Relaxed structures: In0.1875Al0.125Ga0.6875As/In0.4375Ga0.5625P on GaAs(001)

Each layer is strained to the substrate's lattice, and an alloy is one quasirandom cell.

A superlattice of the two layers (Al2As24Ga31In15P24), relaxed in r2SCAN:
96
Lattice="7.9917 0 0 0 7.9917 0 0 0 34.2679" pbc="T T T"
Ga 7.976 4.009 0.69
In 7.974 7.969 0.736
Ga 4.013 4.009 0.788
In 4.011 7.966 0.805
As 1.963 3.995 2.159
As 6.031 4.018 2.193
As 1.975 7.99 2.375
As 6.015 7.978 2.411
Ga 1.967 2.054 3.674
Ga 6.024 2.057 3.682
Ga 1.965 5.936 3.676
Ga 6.022 5.938 3.714
As 3.993 2.104 5.04
As 0.002 2.009 5.145
As 3.985 5.89 5.051
As 0.006 5.982 5.156
Al 0.003 0 6.581
In 3.991 0.003 6.566
Ga 0.003 3.994 6.563
Ga 3.992 3.995 6.555
As 1.996 3.985 7.968
As 5.996 3.994 7.963
As 6.087 0 8.101
As 1.899 7.99 8.109
Al 1.976 2.042 9.446
Ga 6.016 2.049 9.447
Ga 1.977 5.934 9.443
Ga 6.014 5.941 9.444
As 3.993 2.095 10.812
As 3.996 5.902 10.82
As 0.004 2.111 10.882
As 0 5.886 10.887
In 3.994 0.006 12.335
Ga 3.996 3.994 12.336
In 0.003 0.005 12.396
Ga 0 3.995 12.423
As 2.036 3.995 13.822
As 5.956 3.99 13.812
As 2.03 0.004 13.994
As 5.963 0.013 13.981
Ga 2.048 2.038 15.322
Ga 5.945 2.039 15.321
Ga 2.049 5.957 15.314
Ga 5.948 5.958 15.28
As 0 2.029 16.636
As 7.978 5.964 16.599
As 3.997 2.015 16.827
As 4.02 5.98 16.79
Ga 4.011 4.015 18.246
Ga 4.012 7.975 18.248
In 7.97 7.976 18.213
In 7.968 4.014 18.27
P 2.108 4.087 19.619
P 2.085 7.906 19.623
P 5.902 0.007 19.698
P 5.875 3.996 19.693
Ga 5.934 2.015 21.026
Ga 2.051 5.985 21.005
Ga 5.942 5.986 21.005
In 2.044 2.011 21.052
P 7.989 5.912 22.254
P 7.871 2.096 22.376
P 4.001 5.999 22.388
P 4.109 1.996 22.511
Ga 4.025 4.035 23.748
Ga 7.947 4.043 23.726
In 7.954 7.961 23.749
Ga 4.035 7.956 23.754
P 2.001 4.001 24.997
P 2.11 0.004 25.082
P 5.975 4.108 25.118
P 5.881 7.889 25.202
In 2.07 2.022 26.58
In 5.938 2.019 26.583
In 2.059 5.978 26.577
Ga 5.938 5.982 26.576
P 7.885 6.005 27.881
P 0.009 1.982 28.005
P 4.11 5.98 28.097
P 4.006 2.001 28.223
In 7.954 4.034 29.432
Ga 4.04 4.029 29.474
Ga 4.041 7.948 29.495
In 7.956 7.947 29.483
P 2.091 4.108 30.788
P 5.906 3.997 30.916
P 2.1 7.865 30.857
P 5.899 7.986 30.984
In 2.037 2.023 32.209
Ga 2.046 5.948 32.242
Ga 5.946 2.033 32.265
Ga 5.955 5.955 32.264
P 0.007 5.903 33.521
P 7.902 2.08 33.592
P 3.995 5.894 33.621
P 4.079 2.088 33.694
